Relaxed surfaces of FeOF (Cmmm)

Miller indices refer to the conventional cell with roughly a = 6.2 Å, b = 7.0 Å, c = 3.1 Å. A slab's termination, or an adsorbate's site, needn't be the most stable one. Unless it was free, the lattice is the bulk crystal's, which may come from another functional.

A (010) slab (8 F, 8 Fe and 8 O atoms), relaxed in r2SCAN+U:
24
Lattice="3.0241 0 0 0 6.2656 0 0 0 27.3699" pbc="T T F"
F 0 0 7.063
Fe 1.512 0 8.293
O 1.512 1.89 8.41
O 1.512 4.376 8.41
Fe 0 3.133 8.593
F 0 0 9.772
F 0 3.133 10.606
Fe 0 0 11.831
O 1.512 1.27 11.915
O 1.512 4.996 11.915
Fe 1.512 3.133 12.023
F 0 3.133 13.361
F 0 0 14.008
Fe 1.512 0 15.347
O 1.512 1.863 15.455
Fe 0 3.133 15.539
O 1.512 4.403 15.455
F 0 0 16.764
F 0 3.133 17.598
Fe 0 0 18.777
O 1.512 1.243 18.959
O 1.512 5.023 18.959
Fe 1.512 3.133 19.077
F 0 3.133 20.306

A (111) slab (10 F, 10 Fe and 10 O atoms), relaxed in r2SCAN+U:
30
Lattice="4.6911 0 0 0.5068 5.5583 0 0 0 25.8258" pbc="T T F"
F 1.406 1.137 7.028
O 1.372 3.996 7.235
Fe 2.348 2.602 7.823
Fe 0.621 5.49 7.984
O 3.809 1.59 8.503
F 3.649 4.393 8.614
O 0.858 0.065 9.71
F 1.559 2.803 9.666
Fe 2.648 4.423 10.335
Fe 4.634 1.674 10.375
F 3.118 0.473 11.138
O 3.848 3.267 11.135
F 1.601 4.459 12.145
O 0.821 1.666 12.164
Fe 2.092 0.511 12.913
Fe 4.691 3.291 12.913
F 3.09 2.122 13.681
O 3.87 4.915 13.662
F 1.067 0.55 14.688
O 0.843 3.314 14.691
Fe 2.043 2.158 15.491
Fe 4.749 4.907 15.451
O 3.326 0.958 16.116
F 3.132 3.778 16.16
F 1.042 2.189 17.211
O 0.883 4.991 17.323
Fe 4.07 1.091 17.842
Fe 2.343 3.979 18.003
O 3.319 2.585 18.591
F 3.285 5.444 18.798

A (311) slab (14 F, 14 Fe and 14 O atoms), relaxed in r2SCAN+U with the first 16 atoms held:
42
Lattice="5.5814 0 0 2.7304 7.1034 0 0 0 25.8212" pbc="T T F"
O 4.261 5.872 10.585
F 6.989 5.533 10.913
F 5.266 3.487 11.571
O 2.413 3.149 11.899
Fe 3.943 1.917 12.076
Fe 5.308 5.469 12.076
O 5.473 0.685 12.254
F 2.62 0.347 12.581
F 3.627 5.405 13.24
O 6.356 5.066 13.567
Fe 0.939 0.283 13.745
Fe 2.304 3.834 13.745
O 3.835 2.603 13.923
F 0.982 2.264 14.25
F 4.84 0.218 14.908
O 4.717 6.984 15.236
F 5.686 1.81 7.014
F 5.095 6.056 7.322
O 2.98 1.748 7.477
Fe 1.526 0.722 7.638
Fe 4.421 2.139 8.516
O 3.008 6.712 8.567
Fe 4.251 5.175 8.848
O 5.433 3.729 9.011
F 2.751 3.911 9.085
F 1.3 1.583 9.815
O 4.152 1.325 10.18
Fe 1.346 3.448 10.34
Fe 8.288 7.101 10.441
Fe 6.288 5.708 15.374
Fe 4.753 2.238 15.457
O 2.3 4.508 15.606
F 4.973 4.183 15.745
Fe 1.72 0.811 16.841
F 3.364 1.737 16.764
O 6.034 2.146 16.86
O 6.381 5.704 17.304
Fe 2.613 4.906 17.499
Fe 5.621 3.933 17.767
F 3.499 6.652 17.848
O 3.966 4.048 18.3
F 1.529 3.792 18.89

A (401) slab (32 F, 32 Fe and 32 O atoms), relaxed in r2SCAN+U:
96
Lattice="7.6542 0 0 1.2828 12.429 0 0 0 25.2672" pbc="T T F"
O 5.914 10.951 7.396
F 0.891 2.013 7.518
O 1.565 4.719 7.489
F 6.623 5.769 7.548
F 5.334 8.312 7.575
F 3.46 11.986 7.569
Fe 6.605 1.157 7.802
Fe 7.517 4.081 7.949
Fe 4.314 10.093 7.929
O 6.011 2.924 8.149
O 2.715 9.273 8.285
Fe 2.332 1.157 8.506
Fe 6.708 7.435 8.484
O 3.713 5.845 8.78
O 8.337 12.095 8.763
F 4.328 0.84 8.877
F 3.113 2.995 8.927
F 0.997 6.985 8.921
F 7.55 9.238 8.941
Fe 2.18 5.078 9.128
Fe 6.664 11.089 9.058
O 0.519 4.236 9.705
Fe 1.728 8.699 9.666
O 4.939 10.375 9.72
Fe 4.845 2.576 9.767
O 6.125 7.093 10.141
O 1.706 0.865 10.16
F 6.692 1.902 10.521
F 5.479 4.332 10.47
Fe 4.425 6.242 10.557
F 3.498 8.08 10.601
F 2.243 10.556 10.603
Fe 8.925 12.339 10.595
O 2.722 5.298 10.938
O 7.235 11.535 10.988
Fe 7.274 3.706 11.268
Fe 4.046 9.915 11.264
O 4.096 2.113 11.444
O 0.902 8.313 11.443
Fe 2.403 1.221 11.982
F 1.427 3.075 11.978
F 7.801 5.553 11.98
Fe 6.888 7.451 12.007
F 5.882 9.304 12.016
F 4.631 11.8 12.004
O 5.155 6.534 12.345
O 0.694 0.362 12.386
Fe 6.464 11.146 12.613
Fe 1.988 4.958 12.654
O 6.474 3.313 12.881
O 3.297 9.57 12.923
F 5.742 0.6 13.289
Fe 4.766 2.454 13.286
F 3.82 4.304 13.264
F 2.569 6.8 13.251
Fe 1.563 8.653 13.26
F 8.304 10.551 13.287
O 3.073 1.562 13.823
O 7.55 7.791 13.824
Fe 4.405 6.189 14.003
Fe 8.832 12.398 13.999
O 1.217 4.569 14.28
O 5.73 10.805 14.329
F 0.477 1.773 14.746
Fe 7.181 3.765 14.672
F 6.208 5.548 14.665
F 4.953 8.024 14.667
Fe 4.026 9.862 14.71
F 2.972 11.772 14.798
O 5.462 2.81 15.107
O 2.327 9.011 15.127
Fe 2.323 1.099 15.5
O 3.512 5.729 15.547
Fe 6.723 7.405 15.601
O 7.933 11.868 15.562
Fe 6.272 11.026 16.14
Fe 1.788 5.015 16.209
F 4.056 0.68 16.34
F 0.902 6.866 16.326
F 7.455 9.119 16.346
F 2.841 2.835 16.391
O 7.769 4.009 16.504
O 4.738 10.259 16.487
Fe 4.837 2.518 16.762
Fe 1.743 8.669 16.783
O 5.737 6.831 16.982
O 1.158 0.751 17.118
Fe 4.137 6.011 17.339
Fe 8.588 12.023 17.319
Fe 0.563 2.518 17.465
F 6.278 1.662 17.749
F 4.992 4.117 17.698
F 3.117 7.791 17.693
F 1.829 10.335 17.719
O 6.886 11.385 17.778
O 2.537 5.153 17.871

A (131) slab (12 F, 12 Fe and 12 O atoms), relaxed in r2SCAN+U:
36
Lattice="5.5814 0 0 -1.8784 6.6989 0 0 0 24.0418" pbc="T T F"
O 2.147 3.168 7.072
F 4.649 2.575 7.544
Fe 2.884 1.576 7.622
F 1.303 0.47 7.756
Fe 2.146 4.801 7.844
O 4.008 0.002 7.891
O 3.67 4.846 8.923
Fe 0.069 0.085 9.248
F 0.735 4.497 9.212
Fe -0.92 3.297 9.322
F 2.946 2.164 9.549
O 0.108 1.89 9.942
O -0.358 6.623 10.605
F 2.349 6.334 10.935
Fe 1.636 1.805 11.183
Fe 0.655 5.178 11.204
F -0.982 3.998 11.298
O 1.747 3.726 11.644
O 3.168 1.748 12.397
F 0.316 1.476 12.744
Fe 4.261 0.295 12.838
Fe 3.279 3.669 12.858
F 0.689 5.839 13.106
O 3.395 5.55 13.436
O -0.774 3.584 14.1
F 1.969 3.31 14.493
Fe 0.254 2.177 14.719
F 4.18 0.976 14.83
Fe -0.735 5.389 14.794
O 1.246 0.628 15.119
Fe 2.77 0.673 16.198
O 0.908 5.471 16.15
F 3.613 5.004 16.286
Fe 2.031 3.898 16.42
F 0.267 2.898 16.497
O 2.769 2.306 16.97

A (120) slab (28 F, 28 Fe and 28 O atoms), relaxed in r2SCAN+U with the first 38 atoms held:
84
Lattice="6.0482 0 0 0 14.3458 0 0 0 26.635" pbc="T T F"
F 0 3.407 11.001
F 3.024 3.407 11.001
Fe 0 0 11.323
Fe 3.024 0 11.323
Fe 1.512 7.173 11.323
Fe 4.536 7.173 11.323
F 0 10.939 11.645
F 3.024 10.939 11.645
O 1.512 13.239 11.94
O 4.536 13.239 11.94
O 1.512 5.543 12.232
O 4.536 5.543 12.232
F 0 7.843 12.526
F 3.024 7.843 12.526
Fe 0 4.436 12.848
Fe 3.024 4.436 12.848
Fe 1.512 11.609 12.848
Fe 4.536 11.609 12.848
F 0 1.029 13.17
F 3.024 1.029 13.17
O 1.512 3.33 13.465
O 4.536 3.33 13.465
O 1.512 9.979 13.757
O 4.536 9.979 13.757
F 0 12.28 14.051
F 3.024 12.28 14.051
Fe 1.512 1.7 14.373
Fe 4.536 1.7 14.373
Fe 0 8.873 14.373
Fe 3.024 8.873 14.373
F 0 5.466 14.695
F 3.024 5.466 14.695
O 1.512 7.766 14.99
O 4.536 7.766 14.99
O 1.512 0.07 15.282
O 4.536 0.07 15.282
F 0 2.37 15.576
F 3.024 2.37 15.576
F 0.082 12.726 7.032
F 2.942 12.733 7.032
Fe 1.512 12.583 8.264
Fe 4.535 12.617 8.302
F 0.127 2.779 8.569
F 2.897 2.786 8.569
O 1.513 10.916 8.997
O 4.537 10.896 9.059
F 0.115 13.402 9.448
F 2.909 13.402 9.449
Fe 4.536 2.661 9.776
Fe 1.512 2.723 9.876
Fe 3.039 9.935 9.877
Fe 6.034 9.936 9.877
F 0.004 6.595 10.198
F 3.021 6.595 10.198
O 4.536 8.838 10.411
O 1.512 8.86 10.389
O 4.536 0.997 10.632
O 1.512 1.097 10.672
Fe 0 13.261 15.83
Fe 3.024 13.252 15.826
Fe 1.512 6.134 15.894
Fe 4.536 6.133 15.893
F 0 9.922 16.216
F 3.025 9.952 16.184
O 1.51 12.267 16.541
O 4.539 12.267 16.541
O 1.461 4.516 16.843
O 4.588 4.516 16.843
F -0.001 6.812 17.099
F 3.024 6.764 17.065
Fe 3.024 3.28 17.435
Fe 0 3.389 17.413
Fe 1.52 10.604 17.507
Fe 4.529 10.604 17.507
O 1.404 2.466 18.064
O 4.644 2.467 18.064
O 1.567 8.919 18.343
O 4.482 8.92 18.343
F 0 11.18 18.578
F 3.024 11.248 18.565
Fe 0 7.694 18.936
Fe 3.024 7.807 18.92
O 1.622 6.894 19.591
O 4.426 6.893 19.591

A (110) slab (12 F, 12 Fe and 12 O atoms), relaxed in r2SCAN+U:
36
Lattice="4.6911 0 0 0 6.0482 0 0 0 28.131" pbc="T T F"
F 3.513 3.047 7.723
F 3.513 6.025 7.723
Fe 2.658 1.512 8.304
O 0.914 1.512 8.594
O 1.107 4.536 8.655
Fe 0.09 3.157 9.318
Fe 0.09 5.915 9.318
O 3.545 1.512 10.048
O 3.771 4.536 10.291
F 1.472 0.022 10.948
F 1.472 3.002 10.948
Fe 2.582 1.512 11.749
Fe 2.582 4.536 11.702
F 3.694 0.033 12.545
F 3.694 2.991 12.545
O 1.42 1.512 13.197
O 1.422 4.536 13.189
Fe 0.507 0 14.066
Fe 0.507 3.024 14.066
O 4.283 1.512 14.942
O 4.285 4.536 14.934
F 2.01 3.057 15.586
F 2.01 6.015 15.586
Fe 3.123 1.512 16.429
Fe 3.122 4.536 16.382
F 4.233 3.046 17.183
F 4.233 6.026 17.183
O 1.934 1.512 17.84
O 2.159 4.536 18.083
Fe 0.924 0.133 18.813
Fe 0.924 2.891 18.813
O 4.598 1.512 19.476
O 0.1 4.536 19.537
Fe 3.046 4.536 19.827
F 2.192 0.023 20.408
F 2.192 3.001 20.408
